Relaxed crystal structures

SrAl12 (I4/mmm), relaxed in r2SCAN:
{"group": "I4/mmm", "cell": {"a": 9.341, "c": 5.367}, "sites": [["Sr", "2a", 0, 0, 0], ["Al", "8f", 0.25, 0.25, 0.25], ["Al", "8i", 0.3565, 0, 0], ["Al", "8j", 0.2732, 0.5, 0]]}

LaAl12 (I4/mmm), relaxed in r2SCAN:
{"group": "I4/mmm", "cell": {"a": 9.248, "c": 5.376}, "sites": [["La", "2a", 0, 0, 0], ["Al", "8f", 0.25, 0.25, 0.25], ["Al", "8i", 0.3566, 0, 0], ["Al", "8j", 0.2769, 0.5, 0]]}

AcAl12 (I4/mmm), relaxed in r2SCAN:
{"group": "I4/mmm", "cell": {"a": 9.33, "c": 5.405}, "sites": [["Ac", "2a", 0, 0, 0], ["Al", "8f", 0.25, 0.25, 0.25], ["Al", "8i", 0.358, 0, 0], ["Al", "8j", 0.2731, 0.5, 0]]}

Al12Pb (I4/mmm), relaxed in r2SCAN:
{"group": "I4/mmm", "cell": {"a": 9.335, "c": 5.287}, "sites": [["Pb", "2a", 0, 0, 0], ["Al", "8f", 0.25, 0.25, 0.25], ["Al", "8i", 0.3543, 0, 0], ["Al", "8j", 0.2798, 0.5, 0]]}

NaAl12 (I4/mmm), relaxed in r2SCAN:
{"group": "I4/mmm", "cell": {"a": 9.262, "c": 5.328}, "sites": [["Na", "2a", 0, 0, 0], ["Al", "8f", 0.25, 0.25, 0.25], ["Al", "8i", 0.3531, 0, 0], ["Al", "8j", 0.2806, 0.5, 0]]}

LiAl12 (I4/mmm), relaxed in r2SCAN:
{"group": "I4/mmm", "cell": {"a": 9.214, "c": 5.298}, "sites": [["Li", "2a", 0, 0, 0], ["Al", "8f", 0.25, 0.25, 0.25], ["Al", "8i", 0.3521, 0, 0], ["Al", "8j", 0.2835, 0.5, 0]]}
